Relaxed surfaces of Mg20Sb13 (P-1)

Miller indices refer to the conventional cell with roughly a = 9.1 Å, b = 9.1 Å, c = 25.8 Å, alpha = 86.5°, beta = 81.9°, gamma = 60.0°. A slab's termination, or an adsorbate's site, needn't be the most stable one. Unless it was free, the lattice is the bulk crystal's, which may come from another functional.

A (10-1) slab (80 Mg and 52 Sb atoms), relaxed in r2SCAN+rVV10 with the first 66 atoms held:
132
Lattice="9.1338 0 0 -3.013 27.8981 0 0 0 29.5442" pbc="T T F"
Sb 2.232 7.431 11.366
Sb 6.859 7.455 11.531
Sb -0.029 3.9 11.558
Sb 4.578 3.916 11.589
Mg 7.183 15.276 11.593
Mg 1.518 18.58 11.71
Mg 6.204 18.055 11.854
Mg 3.85 20.93 11.98
Mg -0.71 21.012 12.188
Sb 2.281 11.903 12.291
Sb 6.861 12.238 12.271
Mg 6.076 23.177 12.392
Sb 0.928 16.044 12.483
Mg 1.641 23.239 12.491
Mg -0.734 26.167 12.619
Mg 3.841 26.195 12.559
Mg -0.021 1.223 12.729
Mg 4.568 1.238 12.761
Mg 2.264 3.544 13.152
Mg 6.852 3.512 13.205
Mg -0.02 6.47 13.321
Mg 4.586 6.464 13.318
Mg 2.259 9.3 13.467
Mg 6.899 9.462 13.486
Sb 6.086 20.49 13.582
Sb 1.628 20.57 13.724
Mg 4.612 11.683 13.861
Mg -0.049 11.777 13.975
Mg 2.218 14.179 14.088
Sb 2.264 0.872 14.332
Sb 6.85 0.822 14.378
Sb 6.115 25.167 14.407
Sb 1.521 25.217 14.5
Sb 4.591 9.036 15.044
Sb -0.003 9.086 15.137
Sb 2.274 5.533 15.166
Sb 6.861 5.484 15.213
Mg 3.893 20.074 15.456
Mg 6.161 22.477 15.57
Mg 1.5 22.571 15.683
Sb 4.484 13.684 15.82
Sb 0.025 13.763 15.962
Mg -0.788 24.791 16.058
Mg 3.853 24.953 16.077
Mg 1.526 27.789 16.226
Mg 6.132 27.783 16.223
Mg 2.273 2.843 16.339
Mg 6.861 2.811 16.392
Mg 0.011 5.133 16.815
Mg 4.557 5.117 16.783
Mg 6.845 8.087 16.925
Mg 2.271 8.058 16.985
Mg 4.47 11.014 17.053
Sb 5.184 18.209 17.061
Mg 0.036 11.076 17.152
Sb -0.75 22.016 17.273
Sb 3.831 22.35 17.253
Mg 6.822 13.242 17.356
Mg 2.261 13.324 17.564
Mg -0.092 16.198 17.69
Mg 4.593 15.674 17.834
Sb 4.546 2.44 17.955
Sb 0.02 2.455 17.987
Mg -1.071 18.978 17.952
Sb -0.748 26.798 18.013
Sb 3.879 26.822 18.179
Sb 1.48 22.868 7.018
Sb 6.284 22.783 7.108
Sb 6.831 2.945 7.719
Sb 2.304 2.953 7.742
Mg 3.866 22.984 8.142
Sb -0.063 10.486 8.382
Sb 4.567 10.633 8.474
Mg 1.917 20.481 8.582
Mg -0.646 22.319 8.611
Mg 5.898 20.529 8.837
Mg -0.004 2.517 9.076
Mg 4.573 2.475 9.142
Mg 6.862 0.512 9.224
Mg 2.276 0.543 9.278
Mg 1.482 24.634 9.344
Mg 6.256 24.607 9.368
Mg -0.996 17.015 9.535
Sb -0.597 19.65 9.738
Sb 0.786 14.989 9.808
Mg 2.25 10.256 9.851
Sb 3.865 18.846 9.918
Mg 2.284 4.722 9.993
Mg 6.837 4.689 9.986
Mg -0.076 8.289 10.01
Mg 6.827 10.429 9.988
Mg 4.589 8.391 10.13
Mg 4.475 12.77 10.41
Sb 6.12 27.299 10.45
Mg 0.04 12.371 10.462
Sb 1.563 27.327 10.462
Mg 3.595 15.757 10.631
Sb 3.837 23.739 10.893
Sb -0.684 23.734 11.097
Sb 6.796 10.519 18.447
Sb 2.275 10.515 18.651
Mg 2.516 18.497 18.913
Sb 4.549 6.927 19.082
Sb -0.008 6.954 19.095
Mg 1.636 21.483 19.134
Mg 6.071 21.883 19.082
Mg 1.522 25.863 19.414
Mg 6.187 25.965 19.535
Mg 6.841 1.634 19.551
Mg 2.288 1.666 19.558
Sb 2.246 15.407 19.626
Mg -0.716 23.824 19.556
Sb 5.326 19.265 19.736
Mg 3.861 23.997 19.693
Sb 6.708 14.603 19.806
Mg 7.107 17.238 20.009
Mg -0.144 9.646 20.176
Mg 4.629 9.62 20.2
Mg 2.263 5.843 20.32
Mg 6.848 5.812 20.266
Mg 4.552 3.88 20.402
Mg -0.005 3.838 20.468
Mg 0.214 13.724 20.708
Mg 6.757 11.934 20.934
Mg 4.194 13.773 20.962
Sb 1.545 23.62 21.07
Sb 6.174 23.767 21.162
Mg 2.245 11.269 21.402
Sb 2.294 3.411 21.826
Sb 6.821 3.402 21.802
Sb -0.172 11.47 22.436
Sb 4.632 11.385 22.526

A (102) slab (80 Mg and 52 Sb atoms), relaxed in r2SCAN+rVV10 with the first 62 atoms held:
132
Lattice="9.1338 0 0 1.5678 28.4608 0 0 0 28.7014" pbc="T T F"
Mg 1.538 18.301 11.539
Mg 6.126 18.287 11.571
Mg 4.593 2.238 11.665
Mg 3.85 10.102 11.902
Sb 1.587 25.061 11.898
Mg 9.041 2.687 11.972
Sb 6.127 25.022 11.996
Mg 8.423 9.996 12.099
Sb 6.843 0.553 12.311
Sb 8.409 16.783 12.297
Sb 3.822 16.851 12.305
Mg 8.401 22.947 12.403
Mg 3.842 23.011 12.386
Sb 2.29 0.784 12.554
Sb 6.086 8.594 12.6
Sb 1.628 8.537 12.753
Mg 1.57 14.769 12.772
Mg 6.097 14.771 12.778
Sb 1.529 20.924 12.828
Sb 6.137 20.91 12.861
Sb 5.184 4.465 13.102
Sb 3.824 12.766 13.174
Mg 1.608 27.672 13.156
Sb 8.451 12.655 13.299
Mg 6.081 27.647 13.301
Mg 3.893 6.895 13.492
Mg 8.41 19.415 13.595
Mg 3.822 19.476 13.586
Mg 6.076 11.237 13.885
Mg 1.641 11.202 13.996
Mg 8.063 4.28 14.264
Mg 2.611 3.263 14.437
Mg 1.467 24.803 14.705
Mg 6.166 24.767 14.817
Mg 8.419 16.528 15.116
Mg 3.831 16.589 15.106
Mg 6.781 0.649 15.209
Mg 6.161 8.358 15.4
Sb 3.791 23.349 15.402
Mg 1.5 8.332 15.545
Sb 8.418 23.238 15.527
Sb 5.49 3.079 15.599
Sb 6.105 15.094 15.841
Sb 1.578 15.08 15.873
Mg 1.538 21.235 15.93
Mg 6.144 21.233 15.923
Sb 10.614 27.467 15.949
Sb 8.384 6.759 16.147
Sb 6.155 27.41 16.101
Mg 8.4 12.993 16.315
Mg 3.841 13.058 16.298
Sb 3.831 6.991 16.39
Sb 3.833 19.221 16.404
Sb 8.419 19.154 16.397
Mg 3.818 26.008 16.602
Mg 1.632 4.857 16.729
Sb 6.115 10.982 16.706
Sb 1.521 10.944 16.804
Mg 8.392 25.902 16.799
Mg 6.081 5.306 17.037
Mg 6.115 17.718 17.13
Mg 1.57 17.703 17.162
Sb 1.652 6.646 7.779
Mg 5.998 28.224 7.871
Mg 10.68 28.213 8.068
Mg 3.862 19.984 8.25
Mg 8.417 20.025 8.249
Sb 8.33 26.736 8.204
Mg 4.225 7.213 8.262
Sb 3.796 26.614 8.343
Mg 2.144 4.105 8.545
Mg 1.571 11.893 8.53
Sb 4.448 2.434 8.746
Mg 6.175 11.885 8.66
Sb 1.56 18.502 8.693
Sb 6.15 18.49 8.721
Sb 9.07 2.444 9.011
Sb 3.859 10.406 9.031
Mg 1.597 24.619 9.046
Sb 3.869 22.638 9.136
Mg 6.114 24.652 9.089
Sb 8.471 10.401 9.211
Sb 8.417 22.686 9.173
Mg 3.847 16.47 9.446
Mg 8.403 16.483 9.414
Mg 6.743 1.066 9.506
Sb 1.537 14.517 9.458
Sb 6.158 14.499 9.578
Mg 2.225 0.986 9.727
Mg 6.297 8.622 9.737
Mg 1.531 8.491 9.804
Mg 1.578 21.245 10.043
Mg 6.137 21.236 10.069
Mg 3.821 13.113 10.398
Mg 8.454 13.088 10.541
Mg 8.394 26.475 11.02
Mg 3.886 26.55 11.158
Mg 8.355 9.454 17.543
Mg 3.848 9.529 17.681
Mg 3.788 22.916 18.161
Mg 8.421 22.891 18.303
Mg 6.104 14.768 18.633
Mg 1.53 14.759 18.658
Mg 1.577 27.513 18.898
Mg 8.449 6.557 18.975
Mg 5.945 27.382 18.964
Sb 6.083 21.505 19.124
Mg 3.931 6.477 19.195
Sb 1.57 21.487 19.243
Mg 3.839 19.521 19.288
Mg 8.394 19.534 19.255
Sb 3.825 13.318 19.529
Sb 3.771 25.603 19.49
Mg 6.127 11.352 19.613
Sb 8.373 13.366 19.565
Sb 1.604 5.1 19.691
Mg 1.511 11.385 19.656
Sb 8.382 25.599 19.67
Sb 6.226 5.11 19.955
Sb 1.548 17.503 20.008
Sb 6.092 17.514 19.98
Mg 6.067 24.119 20.041
Mg 8.529 3.439 20.156
Mg 1.537 24.111 20.172
Mg 6.448 0.331 20.44
Sb 8.446 9.39 20.359
Sb 3.912 9.268 20.497
Mg 3.825 15.979 20.452
Mg 8.38 16.02 20.451
Mg 1.562 7.791 20.633
Mg 6.244 7.78 20.83
Sb 9.022 0.898 20.922

A (012) slab (80 Mg and 52 Sb atoms), relaxed in r2SCAN+rVV10 with the first 52 atoms held:
132
Lattice="9.1344 0 0 -3.6382 30.2095 0 0 0 27.4502" pbc="T T F"
Mg 6.927 3.838 11.498
Mg 2.323 3.861 11.523
Mg 2.438 23.513 11.522
Sb 2.252 13.594 11.57
Sb 6.812 13.613 11.565
Mg -2.241 23.375 11.557
Mg -0.005 15.733 11.781
Mg 4.55 15.692 11.786
Sb 0.053 5.425 12.029
Sb 4.616 5.382 12.046
Sb 2.283 17.792 11.999
Sb 6.938 17.819 12.028
Mg 2.257 7.507 12.29
Mg 6.861 7.516 12.272
Sb -0.041 9.599 12.524
Sb 4.541 9.57 12.564
Mg 4.607 19.253 12.675
Mg 0.062 19.399 12.663
Mg -3.016 26.646 12.727
Mg 5.433 29.524 12.714
Sb 2.305 1.281 13.111
Sb 6.912 1.35 13.062
Mg 2.246 11.126 13.132
Mg 6.819 11.145 13.131
Mg 0.013 2.924 13.598
Mg 4.607 2.877 13.569
Mg -0.044 22.408 13.853
Mg 4.496 22.455 13.881
Mg 2.284 14.187 14.319
Mg 6.857 14.206 14.319
Sb -2.337 24.051 14.339
Sb 2.191 23.982 14.388
Mg 0.032 26.018 14.736
Mg -0.654 28.895 14.723
Mg -0.093 5.933 14.787
Mg 4.495 6.079 14.775
Sb 0.009 15.732 14.927
Sb 4.562 15.762 14.887
Mg 2.242 17.816 15.178
Mg 6.846 17.825 15.16
Sb 2.165 7.513 15.423
Sb -0.085 19.907 15.422
Sb 4.487 19.95 15.405
Sb 6.82 7.54 15.451
Mg -0.027 9.599 15.67
Mg 4.553 9.64 15.665
Mg 6.665 1.819 15.929
Mg 2.209 1.957 15.893
Sb 2.291 11.719 15.885
Sb 6.851 11.738 15.88
Mg -2.354 21.471 15.927
Mg 2.176 21.494 15.953
Mg 4.468 17.933 7.244
Mg -0.113 18.237 7.333
Sb 2.258 19.542 7.529
Sb 6.67 19.563 7.543
Mg 7.042 9.969 7.774
Mg 4.442 21.355 7.786
Mg 2.456 10.125 7.852
Mg 4.285 1.839 8.061
Sb 4.799 11.507 8.136
Sb 0.127 11.591 8.123
Mg -0.259 2.152 8.384
Sb 4.46 15.493 8.587
Sb -0.131 15.696 8.55
Mg 4.34 24.066 8.578
Sb 6.47 3.376 8.684
Sb 2.141 3.458 8.707
Mg 6.803 13.691 8.68
Mg 2.075 13.793 8.709
Sb 7.072 7.455 9.01
Sb 2.49 7.584 9.021
Sb 0.58 29.49 9.142
Mg 4.695 5.628 9.2
Mg 0.296 5.749 9.206
Mg 2.228 17.133 9.238
Mg 6.683 17.145 9.279
Mg 2.986 28.116 9.482
Sb 5.18 29.844 9.501
Mg -1.801 28.102 9.684
Mg 4.804 9.027 9.791
Mg 0.166 9.063 9.777
Sb -2.68 25.537 9.924
Mg 6.331 0.931 10.346
Mg 2.134 0.956 10.286
Mg -2.161 20.196 10.271
Mg 2.278 20.16 10.285
Mg -0.04 12.045 10.941
Mg 4.54 12.029 10.922
Sb 3.758 25.934 10.903
Sb 4.618 21.658 11.103
Sb 0.098 21.851 11.053
Sb 4.485 3.674 16.347
Sb -0.129 3.481 16.397
Mg 0.008 13.287 16.51
Mg 4.563 13.303 16.529
Sb 1.706 29.607 16.547
Mg 2.772 24.401 17.104
Mg 2.129 5.136 17.18
Mg 6.825 5.172 17.165
Mg -2.165 24.376 17.165
Sb -0.99 30.004 17.526
Mg -0.198 16.269 17.674
Mg 4.299 16.305 17.66
Mg -1.868 27.44 17.766
Sb 0.284 25.698 17.949
Mg 2.479 27.425 17.969
Mg 2.42 8.187 18.171
Mg 6.875 8.199 18.213
Mg -0.327 19.583 18.245
Mg 4.408 19.704 18.25
Sb 4.885 26.052 18.308
Sb 6.613 17.748 18.43
Sb 2.031 17.877 18.441
Mg 7.028 11.539 18.741
Sb -2.173 21.874 18.743
Mg 2.3 11.641 18.77
Sb 2.633 21.956 18.767
Mg 4.763 1.266 18.872
Sb 0.1 9.636 18.9
Sb 4.643 9.839 18.863
Mg 0.227 23.18 19.066
Sb -0.158 13.741 19.327
Sb 4.304 13.825 19.315
Mg 4.818 23.493 19.389
Mg 6.647 15.207 19.598
Mg 4.661 3.977 19.665
Mg 2.061 15.363 19.676
Sb 2.433 5.769 19.908
Sb 6.845 5.79 19.921
Mg 0.081 7.095 20.118
Mg 4.635 7.399 20.206

A (112) slab (80 Mg and 52 Sb atoms), relaxed in r2SCAN+rVV10 with the first 56 atoms held:
132
Lattice="9.1391 0 0 -2.067 28.5875 0 0 0 28.6042" pbc="T T F"
Sb 4.661 4.981 11.492
Sb 4.709 9.303 11.486
Mg 4.683 2.215 11.757
Mg -0.032 2.551 11.987
Mg 0.178 28.201 12.083
Mg 4.861 28.182 12.084
Mg 2.491 25.949 12.312
Mg 2.508 20.018 12.368
Mg 7.064 19.983 12.403
Mg 0.214 22.942 12.366
Mg 4.798 22.966 12.392
Mg 7.075 25.888 12.457
Mg 0.26 11.776 12.596
Mg 2.479 14.739 12.677
Mg 7.099 14.749 12.687
Mg 0.229 17.706 12.692
Mg 4.773 17.664 12.7
Mg 4.747 11.853 12.77
Mg 7.444 4.807 12.93
Mg 7.165 9.439 12.978
Mg 2.349 9.402 13.088
Mg 4.688 7.035 13.268
Sb 2.548 28.584 13.615
Sb 9.121 0.023 13.788
Sb 0.225 20.327 14.012
Sb 4.776 20.272 14.02
Sb 2.558 23.871 14.229
Sb 7.128 12.073 14.264
Sb 7.013 23.816 14.34
Sb 2.444 12.018 14.376
Sb 0.225 15.617 14.584
Sb 4.776 15.562 14.592
Sb 7.086 7.279 14.817
Sb 2.454 7.305 14.989
Mg 2.38 0.267 15.336
Mg 2.653 26.487 15.516
Mg 6.976 26.45 15.627
Mg 8.764 2.494 15.674
Mg 0.254 24.036 15.834
Mg 0.229 18.225 15.904
Mg 4.772 18.184 15.912
Mg 7.041 21.141 15.917
Mg 2.523 21.15 15.927
Mg 4.742 24.113 16.008
Mg 7.066 10.001 16.147
Mg 0.203 12.923 16.212
Mg 4.787 12.948 16.238
Mg 2.493 15.871 16.236
Mg 7.077 15.906 16.202
Mg 2.51 9.94 16.293
Mg 0.141 7.707 16.521
Mg 4.824 7.688 16.521
Mg 7.1 4.751 16.617
Mg 2.386 5.087 16.847
Sb 2.407 2.321 17.113
Sb 0.293 26.587 17.118
Sb 2.503 26.549 7.028
Sb 6.938 26.556 7.019
Sb 0.186 18.536 7.358
Sb 4.8 18.495 7.358
Sb 2.421 11.1 7.454
Sb 6.973 10.898 7.607
Mg 0.148 26.423 8.232
Mg 4.722 27.006 8.506
Mg 4.173 0.255 8.721
Mg 2.494 18.853 8.746
Mg 0.208 0.204 8.793
Mg 7.06 18.905 8.821
Mg 0.218 20.894 8.931
Mg 4.767 20.86 8.927
Mg 4.644 11.146 9.083
Mg 0.186 11.176 9.078
Mg 4.233 6.74 9.245
Mg 2.381 8.899 9.214
Mg 2.433 13.23 9.178
Mg 6.949 24.642 9.209
Mg 2.554 24.666 9.229
Mg 6.991 13.072 9.309
Mg 0.196 16.678 9.506
Mg 4.789 16.656 9.522
Sb 6.737 1.115 9.731
Mg 6.979 9.078 9.682
Mg 7.064 3.757 9.791
Sb 2.176 1.705 10.113
Sb 2.505 21.943 10.182
Sb 7.05 21.904 10.197
Sb 7.138 6.302 10.444
Sb 0.157 13.956 10.639
Sb 4.709 13.909 10.679
Sb 0.169 25.447 10.902
Sb 4.812 25.505 10.944
Sb 7.066 17.348 11.234
Sb 2.497 17.361 11.201
Sb 0.263 9.247 11.261
Sb 4.739 26.642 17.343
Sb 2.505 18.528 17.403
Sb 7.074 18.541 17.37
Sb 0.19 10.384 17.66
Sb 4.833 10.443 17.702
Sb 0.293 21.98 17.926
Sb 4.845 21.933 17.965
Sb -0.07 0.999 18.16
Sb 2.496 13.946 18.422
Sb 7.09 13.985 18.407
Sb 4.893 5.597 18.491
Mg 0.005 3.544 18.813
Sb 0.332 6.187 18.873
Mg 7.162 26.812 18.922
Mg 0.213 19.233 19.082
Mg 4.806 19.211 19.098
Mg 7.149 22.818 19.295
Mg 2.836 0.561 19.359
Mg 2.447 11.223 19.375
Mg 7.191 11.247 19.395
Mg 2.569 22.659 19.426
Mg 2.621 26.99 19.39
Mg 0.357 24.743 19.522
Mg 4.816 24.713 19.526
Mg 0.234 15.029 19.677
Mg 4.783 14.995 19.673
Mg 6.861 7.098 19.812
Mg 7.08 16.984 19.783
Mg 2.895 7.047 19.883
Mg 2.508 17.036 19.858
Mg 0.28 8.883 20.099
Mg 4.853 9.466 20.372
Sb 7.168 24.992 20.997
Sb 2.581 24.789 21.15
Sb 0.202 17.394 21.246
Sb 4.816 17.353 21.246
Sb 2.499 9.34 21.576
Sb 7.203 9.333 21.585

A (01-1) slab (80 Mg and 52 Sb atoms), relaxed in r2SCAN+rVV10 with the first 76 atoms held:
132
Lattice="9.1344 0 0 0.9448 26.6624 0 0 0 31.6208" pbc="T T F"
Sb 6.352 13.566 11.484
Mg 3.278 20.265 11.522
Mg 7.882 20.269 11.488
Mg 4.517 8.585 11.91
Mg 9.111 8.575 11.856
Mg 5.562 18.077 12.128
Mg 0.968 18.087 12.182
Mg 2.197 6.393 12.55
Mg 6.801 6.397 12.516
Sb 3.728 13.096 12.554
Sb 3.244 24.429 12.738
Sb 7.819 24.412 12.727
Mg 7.62 15.604 12.883
Mg 4.578 3.482 13.049
Mg 9.133 3.451 13.021
Mg 3.165 15.721 12.964
Sb 1.009 20.914 13.033
Sb 5.571 20.872 13.011
Sb 2.212 9.208 13.393
Sb 6.819 9.291 13.414
Mg 2.306 0.567 13.569
Mg 6.867 0.553 13.555
Mg 6.14 12.212 14.307
Mg 0.961 25.013 14.275
Mg 5.534 24.977 14.275
Sb 0.82 16.342 14.428
Sb 5.434 16.529 14.55
Sb 6.866 4.673 14.743
Sb 2.387 4.669 14.782
Mg 3.212 22.087 14.772
Mg 7.816 22.106 14.768
Sb 4.592 1.113 15.119
Sb 9.145 1.163 15.115
Mg 9.187 10.286 15.155
Mg 0.862 19.171 15.23
Mg 5.451 19.276 15.332
Mg 2.455 7.483 15.548
Mg 6.874 7.459 15.544
Mg 3.052 16.918 16.073
Mg 7.767 16.942 16.077
Mg 9.19 5.125 16.289
Mg 4.644 5.23 16.391
Mg 5.454 14.115 16.465
Sb 5.496 23.238 16.506
Sb 0.914 23.288 16.502
Mg 2.295 2.314 16.849
Sb 3.12 19.732 16.839
Mg 6.825 2.295 16.853
Sb 7.775 19.728 16.878
Sb 9.207 7.871 17.071
Sb 4.687 8.058 17.192
Mg 8.501 12.188 17.314
Mg 5.49 26.05 17.346
Mg 10.051 26.086 17.346
Mg 3.201 23.834 18.051
Mg 7.774 23.848 18.066
Sb 7.823 15.11 18.207
Sb 3.295 15.193 18.228
Sb 4.498 3.487 18.588
Sb 9.07 3.528 18.609
Mg 0.929 20.919 18.572
Mg 5.508 20.949 18.6
Mg 2.342 8.679 18.657
Mg 7.021 8.797 18.738
Sb 3.207 26.634 18.883
Sb 7.767 26.651 18.894
Sb 1.779 11.304 19.067
Mg 3.31 18.008 19.071
Mg 7.84 18.004 19.105
Mg 4.539 6.314 19.438
Mg 9.079 6.323 19.493
Mg 0.99 15.816 19.711
Mg 5.53 15.825 19.765
Mg 2.229 4.135 20.098
Mg 6.759 4.132 20.133
Sb 8.29 10.835 20.137
Sb 2.28 6.231 7.191
Sb 6.888 6.271 7.194
Mg 2.293 8.836 8.232
Mg 6.913 8.876 8.237
Mg 4.582 6.844 8.538
Mg 9.157 6.857 8.61
Sb 5.508 24.938 8.799
Sb 0.939 24.966 8.785
Sb 4.581 10.064 9.338
Sb 9.212 10.089 9.418
Mg 4.212 13.29 9.425
Mg 2.265 4.713 9.607
Mg 6.822 4.716 9.603
Mg 5.495 15.973 9.725
Mg 4.552 0.882 9.986
Mg 9.129 0.9 9.988
Mg 3.224 25.588 10.122
Mg 7.789 25.6 10.124
Sb 3.246 17.578 10.619
Sb 7.823 17.566 10.576
Mg 6.898 10.884 10.934
Sb 2.277 2.116 11.068
Sb 6.83 2.105 11.055
Mg 2.415 10.983 11.096
Sb 4.514 5.724 11.181
Sb 9.079 5.652 11.184
Mg 0.961 23.539 11.227
Mg 5.522 23.491 11.244
Mg 4.546 0.862 20.394
Mg 9.119 0.91 20.377
Sb 0.993 18.676 20.44
Sb 5.562 18.749 20.436
Mg 3.092 13.418 20.525
Sb 3.23 22.284 20.553
Sb 7.812 22.296 20.566
Mg 7.743 13.517 20.686
Sb 2.261 6.823 21.002
Sb 6.818 6.834 21.045
Mg 3.227 25.475 21.499
Mg 7.797 25.463 21.497
Mg 0.954 23.519 21.635
Mg 5.513 23.5 21.633
Mg 9.146 8.428 21.895
Mg 3.242 19.688 22.014
Mg 7.819 19.685 22.017
Mg 1.295 11.11 22.195
Sb 5.429 14.312 22.202
Sb 0.926 14.337 22.283
Sb 0.944 26.126 22.822
Sb 5.512 26.097 22.836
Mg 5.484 17.544 23.011
Mg 0.924 17.557 23.083
Mg 7.728 15.525 23.384
Mg 3.213 15.564 23.389
Sb 7.753 18.13 24.427
Sb 3.227 18.169 24.43

A (210) slab (120 Mg and 78 Sb atoms), relaxed in r2SCAN+rVV10 with the first 70 atoms held:
198
Lattice="15.826 0 0 -0.2948 25.8064 0 0 0 27.5794" pbc="T T F"
Mg 1.026 23.244 11.376
Mg 8.949 23.228 11.368
Mg 6.312 25.158 11.682
Mg 14.215 25.175 11.69
Sb 1.329 0.333 11.78
Sb 9.248 0.313 11.784
Mg 3.944 1.944 12.009
Mg 11.867 1.955 12.048
Mg 7.693 13.241 12.226
Sb 6.646 3.597 12.284
Mg 1.326 4.623 12.325
Sb 14.52 3.592 12.372
Mg 9.273 4.612 12.361
Sb 2.369 14.788 12.376
Sb 10.219 14.993 12.453
Mg 9.218 10.729 12.561
Mg 6.674 6.466 12.699
Mg 5.02 15.787 12.666
Mg 12.982 15.759 12.689
Mg 14.591 6.469 12.849
Sb 1.323 7.531 12.752
Sb 9.239 7.609 12.804
Sb 12.31 11.185 12.838
Mg 2.409 17.693 12.831
Mg 10.254 17.818 12.871
Mg 11.953 8.5 13.025
Sb 5.013 18.704 13.121
Sb 12.934 18.659 13.11
Mg 3.997 8.618 13.154
Mg 7.601 20.322 13.286
Mg 15.532 20.287 13.269
Sb 10.262 21.903 13.496
Sb 2.367 21.951 13.489
Mg 12.896 22.917 13.677
Mg 4.994 22.951 13.676
Mg 2.358 24.844 13.902
Mg 10.26 24.81 13.903
Sb 13.183 0.003 14.091
Sb 5.288 0.051 14.083
Mg 7.948 1.632 14.293
Mg 0.018 1.668 14.311
Mg 11.553 13.336 14.425
Sb 2.615 3.295 14.469
Sb 10.537 3.251 14.458
Mg 3.596 13.455 14.554
Mg 5.295 4.136 14.709
Mg 13.141 4.262 14.748
Sb 3.239 10.769 14.742
Mg 0.958 15.485 14.731
Sb 6.31 14.345 14.776
Sb 14.227 14.424 14.827
Mg 2.567 6.196 14.891
Mg 10.53 6.167 14.913
Mg 8.875 15.489 14.881
Mg 6.331 11.225 15.019
Sb 5.33 6.961 15.126
Sb 13.181 7.166 15.204
Mg 6.276 17.342 15.219
Sb 1.029 18.363 15.208
Mg 14.223 17.331 15.255
Sb 8.904 18.358 15.296
Mg 7.856 8.713 15.353
Mg 3.683 19.999 15.531
Mg 11.605 20.011 15.57
Sb 6.302 21.641 15.795
Sb 14.22 21.622 15.8
Mg 1.04 22.586 15.889
Mg 8.942 22.602 15.898
Mg 6.305 24.533 16.212
Mg 14.228 24.516 16.204
Sb 1.956 1.063 6.599
Sb 9.729 1.405 6.692
Mg 15.136 1.165 7.34
Mg 7.107 1.489 7.302
Mg 1.22 3.598 7.503
Mg 9.249 4.274 7.584
Sb 9.62 7.239 7.594
Sb 14.311 3.971 7.705
Sb 10.397 15.702 7.667
Sb 2.322 16.056 7.746
Sb 6.387 4.173 7.844
Mg 11.918 2.397 8.042
Mg 4.045 2.402 8.09
Sb 1.245 8.127 8.096
Mg 13.008 16.547 8.128
Sb 3.062 12.086 8.171
Mg 5.016 16.637 8.209
Mg 14.861 6.615 8.379
Mg 0.74 13.779 8.414
Sb 13.168 19.411 8.414
Mg 7.083 6.941 8.537
Mg 10.587 18.36 8.473
Mg 2.543 18.734 8.526
Sb 5.233 19.444 8.472
Mg 0.582 10.844 8.632
Sb 9.933 22.58 8.803
Mg 11.275 9.108 8.888
Sb 2.07 22.473 8.87
Mg 2.096 25.395 9.012
Mg 9.883 25.479 8.955
Mg 3.506 9.563 9.062
Mg 7.614 20.909 9.241
Mg 4.662 23.305 9.216
Sb 5.424 0.272 9.28
Sb 13.311 0.304 9.303
Mg 15.481 20.909 9.252
Mg 12.499 23.37 9.287
Mg 3.667 14.21 9.811
Mg 11.498 14.251 9.824
Sb 2.529 3.897 9.978
Mg 8.951 16.124 10.041
Mg 7.942 2.371 10.063
Sb 10.564 3.757 10.146
Sb 14.332 14.977 10.131
Mg 15.72 2.312 10.168
Mg 13.158 4.717 10.222
Mg 5.145 4.897 10.24
Mg 10.338 6.583 10.227
Mg 2.483 6.763 10.23
Sb 11.061 11.516 10.237
Sb 6.345 15.097 10.226
Mg 1.073 16.256 10.29
Mg 14.062 11.801 10.392
Sb 13.154 7.544 10.493
Sb 5.216 7.813 10.548
Mg 15.667 8.96 10.71
Mg 6.28 18.025 10.695
Mg 14.155 18.02 10.652
Sb 8.977 18.961 10.726
Mg 11.521 20.635 10.783
Sb 0.999 19.021 10.888
Mg 3.681 20.657 10.948
Sb 6.242 22.303 11.309
Sb 14.137 22.317 11.302
Sb 1.118 25.443 16.278
Sb 9.012 25.457 16.27
Mg 11.868 1.297 16.632
Sb 14.551 2.934 16.691
Mg 4.028 1.319 16.797
Sb 6.572 2.993 16.854
Mg 1.394 3.935 16.927
Mg 9.269 3.93 16.884
Mg -0.117 12.994 16.87
Sb 10.334 14.141 17.031
Sb 2.395 14.41 17.086
Mg 1.488 10.153 17.187
Mg 14.476 5.698 17.289
Sb 4.488 10.439 17.342
Mg 13.066 15.192 17.349
Mg 10.404 17.057 17.339
Sb 9.205 6.857 17.353
Sb 1.218 6.978 17.448
Mg 5.211 15.372 17.352
Mg 2.391 17.237 17.358
Sb 4.986 18.198 17.433
Mg -0.171 19.643 17.411
Mg 6.599 5.831 17.538
Mg 7.607 19.583 17.517
Sb 13.021 18.057 17.602
Mg 4.051 7.704 17.756
Mg 11.882 7.745 17.769
Mg 0.068 1.045 18.328
Mg 7.935 1.046 18.339
Sb 2.238 21.65 18.277
Sb 10.125 21.683 18.299
Mg 2.755 24.39 18.293
Mg 10.592 24.456 18.364
Mg 12.043 12.392 18.517
Mg 5.371 22.282 18.625
Mg 13.159 22.366 18.567
Mg 4.275 12.847 18.692
Sb 13.184 25.287 18.709
Sb 5.322 25.181 18.776
Mg 14.968 11.11 18.948
Mg 8.467 15.013 19.043
Sb 10.317 2.51 19.107
Mg 13.006 3.22 19.054
Mg 4.962 3.594 19.106
Sb 2.382 2.543 19.165
Mg 14.809 8.176 19.165
Mg 0.688 15.339 19.2
Mg 10.533 5.317 19.371
Sb 12.487 9.868 19.408
Mg 2.541 5.407 19.451
Sb 14.304 13.828 19.483
Mg 3.631 19.557 19.537
Mg 11.504 19.552 19.489
Sb 9.162 17.781 19.735
Sb 13.227 5.898 19.834
Sb 5.153 6.252 19.913
Sb 1.239 17.983 19.874
Sb 5.93 14.715 19.985
Mg 6.3 17.68 19.995
Mg 14.33 18.356 20.077
Mg 0.413 20.79 20.24
Mg 8.443 20.466 20.278
Sb 5.821 20.549 20.887
Sb 13.593 20.892 20.98
